Relaxed surfaces of SbSeBr (Pnma)

Miller indices refer to the conventional cell with roughly a = 8.5 Å, b = 4.0 Å, c = 10.3 Å. A slab's termination, or an adsorbate's site, needn't be the most stable one. Unless it was free, the lattice is the bulk crystal's, which may come from another functional.

A (101) slab (8 Br, 8 Sb and 8 Se atoms), relaxed in r2SCAN+D4:
24
Lattice="4.0218 0 0 0 13.3628 0 0 0 25.2434" pbc="T T F"
Br 3.016 3.676 7.137
Br 1.005 10.55 7.432
Sb 3.016 8.429 7.813
Se 1.005 0.699 7.873
Se 1.005 6.662 8.571
Sb 1.005 3.014 9.116
Sb 3.016 12.999 9.473
Se 3.016 9.264 10.265
Se 3.016 1.905 10.737
Sb 1.005 7.489 11.075
Br 3.016 5.361 11.314
Br 1.005 12.273 11.567
Br 3.016 9.068 13.677
Br 1.005 2.617 13.93
Sb 3.016 0.49 14.168
Se 1.005 6.073 14.507
Se 1.005 12.077 14.979
Sb 1.005 8.342 15.771
Sb 3.016 4.965 16.127
Se 3.016 1.317 16.672
Se 3.016 7.279 17.371
Sb 1.005 12.913 17.43
Br 3.016 10.792 17.812
Br 1.005 4.302 18.106

A (100) slab (8 Br, 8 Sb and 8 Se atoms), relaxed in r2SCAN+D4:
24
Lattice="4.0218 0 0 0 10.3255 0 0 0 29.9617" pbc="T T F"
Se 1.005 9.875 7.123
Sb 3.016 1.388 7.734
Br 3.016 7.103 8.435
Br 1.005 3.282 8.787
Sb 1.005 8.844 9.549
Se 3.016 0.425 10.121
Se 1.005 5.62 11.383
Sb 3.016 3.767 11.895
Br 3.016 8.414 12.654
Br 1.005 1.936 13.062
Sb 1.005 6.574 13.825
Se 3.016 4.723 14.339
Se 1.005 9.886 15.623
Sb 3.016 1.411 16.137
Br 3.016 7.099 16.899
Br 1.005 3.252 17.308
Sb 1.005 8.929 18.067
Se 3.016 0.457 18.579
Se 1.005 5.588 19.841
Sb 3.016 3.681 20.413
Br 3.016 8.445 21.174
Br 1.005 1.941 21.526
Sb 1.005 6.55 22.227
Se 3.016 4.712 22.838

A (301) slab (20 Br, 20 Sb and 20 Se atoms), relaxed in r2SCAN+D4:
60
Lattice="4.0218 0 0 0 32.1167 0 0 0 28.2799" pbc="T T F"
Se 1.005 3.883 7.126
Se 1.005 19.013 7.354
Sb 3.016 20.952 7.452
Br 3.016 6.901 7.679
Br 1.005 23.048 7.965
Sb 3.016 2.255 8.192
Sb 1.005 5.49 9.204
Br 3.016 16.695 9.369
Br 1.005 0.716 9.688
Se 1.005 26.069 9.819
Sb 1.005 18.682 9.964
Se 3.016 20.669 10.01
Se 3.016 3.807 10.25
Se 1.005 9.09 10.177
Sb 3.016 11.011 10.223
Br 3.016 29.086 10.348
Br 1.005 13.106 10.753
Sb 3.016 24.453 10.846
Sb 1.005 27.696 11.892
Br 3.016 6.751 12.121
Br 1.005 22.933 12.481
Se 1.005 16.095 12.596
Sb 3.016 1.096 12.842
Sb 1.005 8.79 12.805
Se 3.016 10.741 12.8
Se 1.005 31.288 12.834
Se 3.016 26.016 12.921
Br 3.016 19.123 13.083
Br 1.005 3.171 13.469
Sb 3.016 14.449 13.588
Sb 1.005 17.667 14.692
Br 3.016 28.946 14.81
Br 1.005 12.994 15.197
Se 3.016 0.829 15.446
Se 1.005 6.101 15.359
Sb 1.005 31.02 15.438
Se 1.005 21.376 15.479
Sb 3.016 23.327 15.474
Se 3.016 16.022 15.684
Br 3.016 9.183 15.799
Br 1.005 25.366 16.159
Sb 3.016 4.421 16.388
Sb 1.005 7.663 17.434
Br 3.016 19.011 17.527
Br 1.005 3.03 17.932
Se 1.005 28.31 18.03
Sb 1.005 21.106 18.057
Se 3.016 23.026 18.102
Se 1.005 11.448 18.27
Sb 3.016 13.435 18.316
Se 3.016 6.047 18.461
Br 3.016 31.4 18.592
Br 1.005 15.422 18.911
Sb 3.016 26.627 19.076
Sb 1.005 29.862 20.088
Br 3.016 9.069 20.315
Br 1.005 25.216 20.601
Sb 1.005 11.165 20.828
Se 3.016 13.103 20.926
Se 3.016 28.234 21.154

A (201) slab (12 Br, 12 Sb and 12 Se atoms), relaxed in r2SCAN+D4 with the first 14 atoms held:
36
Lattice="4.0218 0 0 0 22.3251 0 0 0 27.0542" pbc="T T F"
Sb 3.016 0.93 11.063
Br 1.005 3.072 11.432
Br 1.005 13.01 11.935
Se 3.016 16.082 12.068
Se 1.005 6.243 12.911
Br 3.016 9.315 13.044
Br 3.016 19.254 13.547
Se 3.016 0.98 13.686
Sb 1.005 21.395 13.916
Sb 3.016 4.723 14.09
Sb 1.005 8.051 14.812
Sb 3.016 13.704 14.986
Se 1.005 11.794 15.216
Br 1.005 15.845 15.356
Sb 3.016 10.422 7.246
Se 1.005 8.492 7.369
Br 1.005 12.575 7.514
Se 1.005 15.8 8.965
Br 3.016 18.853 9.155
Br 3.016 6.416 9.617
Se 3.016 10.433 9.817
Sb 1.005 8.451 10.006
Sb 3.016 14.299 10.165
Sb 1.005 17.623 10.852
Se 1.005 21.34 11.285
Br 1.005 3.478 15.789
Se 3.016 6.533 15.997
Se 1.005 19.01 16.795
Br 3.016 22.155 16.926
Br 3.016 9.739 17.545
Se 3.016 13.781 17.615
Sb 1.005 11.86 17.81
Sb 3.016 17.478 18.051
Sb 1.005 20.822 18.626
Br 1.005 16.303 19.765
Se 3.016 19.358 19.896

A (001) slab (8 Br, 8 Sb and 8 Se atoms), relaxed in r2SCAN+D4:
24
Lattice="4.0218 0 0 0 8.4823 0 0 0 36.254" pbc="T T F"
Br 1.005 0.167 7.135
Sb 3.016 7.599 8.907
Se 3.016 1.513 9.914
Se 1.005 6.998 10.794
Sb 1.005 0.929 11.772
Br 3.016 4.027 12.31
Br 3.016 8.288 13.628
Sb 1.005 5.206 14.144
Se 1.005 2.759 15.091
Se 3.016 5.716 15.996
Sb 3.016 3.268 16.943
Br 1.005 0.185 17.468
Br 1.005 4.426 18.786
Sb 3.016 7.509 19.311
Se 3.016 1.474 20.258
Se 1.005 7 21.163
Sb 1.005 0.965 22.11
Br 3.016 4.047 22.626
Br 3.016 8.268 23.944
Sb 1.005 5.17 24.482
Se 1.005 2.757 25.46
Se 3.016 5.754 26.34
Sb 3.016 3.358 27.347
Br 1.005 4.408 29.119

A (103) slab (16 Br, 16 Sb and 16 Se atoms), relaxed in r2SCAN+D4:
48
Lattice="4.0218 0 0 0 27.4618 0 0 0 29.9998" pbc="T T F"
Br 3.016 26.38 7.089
Br 1.005 13.555 7.473
Sb 3.016 11.844 8.637
Sb 1.005 26.727 9.112
Se 1.005 24.125 9.194
Se 1.005 10.497 10.081
Br 3.016 7.112 10.165
Se 3.016 13.578 10.571
Br 1.005 20.909 10.565
Sb 3.016 24.004 11.13
Se 3.016 26.606 11.089
Sb 3.016 19.205 11.917
Sb 1.005 12.255 12.009
Se 1.005 4.779 12.137
Sb 1.005 7.419 12.222
Br 3.016 10.443 13.178
Br 1.005 24.401 13.281
Se 1.005 18.022 13.432
Br 1.005 1.369 13.526
Se 3.016 21.126 13.653
Br 3.016 14.803 13.768
Sb 3.016 4.548 14.041
Se 3.016 7.134 14.173
Sb 3.016 27.105 14.783
Sb 1.005 19.958 15.217
Se 1.005 12.468 15.826
Sb 1.005 15.054 15.959
Br 1.005 4.799 16.232
Se 1.005 25.937 16.347
Br 3.016 18.233 16.474
Se 3.016 1.58 16.568
Br 3.016 22.663 16.719
Br 1.005 9.159 16.822
Sb 3.016 12.183 17.778
Se 3.016 14.823 17.863
Sb 3.016 7.347 17.991
Sb 1.005 0.397 18.082
Se 1.005 20.458 18.911
Sb 1.005 23.059 18.87
Se 1.005 6.024 19.429
Br 3.016 26.155 19.435
Br 1.005 12.49 19.834
Se 3.016 9.105 19.919
Se 3.016 22.938 20.806
Sb 3.016 20.337 20.888
Sb 1.005 7.758 21.362
Br 3.016 6.047 22.527
Br 1.005 20.683 22.911

A (102) slab (12 Br, 12 Sb and 12 Se atoms), relaxed in r2SCAN+D4 with the first 19 atoms held:
36
Lattice="4.0218 0 0 0 19.8597 0 0 0 30.8455" pbc="T T F"
Br 1.005 1.848 11.55
Sb 3.016 19.764 12.522
Sb 3.016 4.753 12.713
Se 3.016 7.336 13.172
Br 3.016 15.077 13.559
Se 1.005 18.361 13.839
Se 3.016 1.498 14.605
Br 1.005 4.782 14.885
Se 1.005 12.524 15.272
Sb 1.005 15.107 15.731
Sb 1.005 0.096 15.922
Br 1.005 9.093 15.96
Sb 3.016 7.15 16.932
Br 3.016 18.012 16.894
Sb 3.016 11.998 17.123
Se 3.016 14.581 17.582
Br 3.016 2.463 17.969
Se 1.005 5.747 18.249
Br 1.005 12.028 19.295
Br 1.005 14.468 7.151
Sb 3.016 12.644 8.123
Br 3.016 7.805 9.196
Se 1.005 11.148 9.414
Se 3.016 14.165 10.229
Se 1.005 5.261 10.862
Sb 1.005 7.863 11.276
Sb 1.005 12.691 11.51
Br 3.016 10.77 12.496
Se 3.016 8.753 19.025
Se 1.005 19.737 19.681
Sb 1.005 2.436 20.149
Sb 1.005 7.319 20.303
Br 3.016 5.391 21.316
Sb 3.016 19.235 21.595
Se 3.016 1.942 22.027
Br 1.005 19.174 23.651
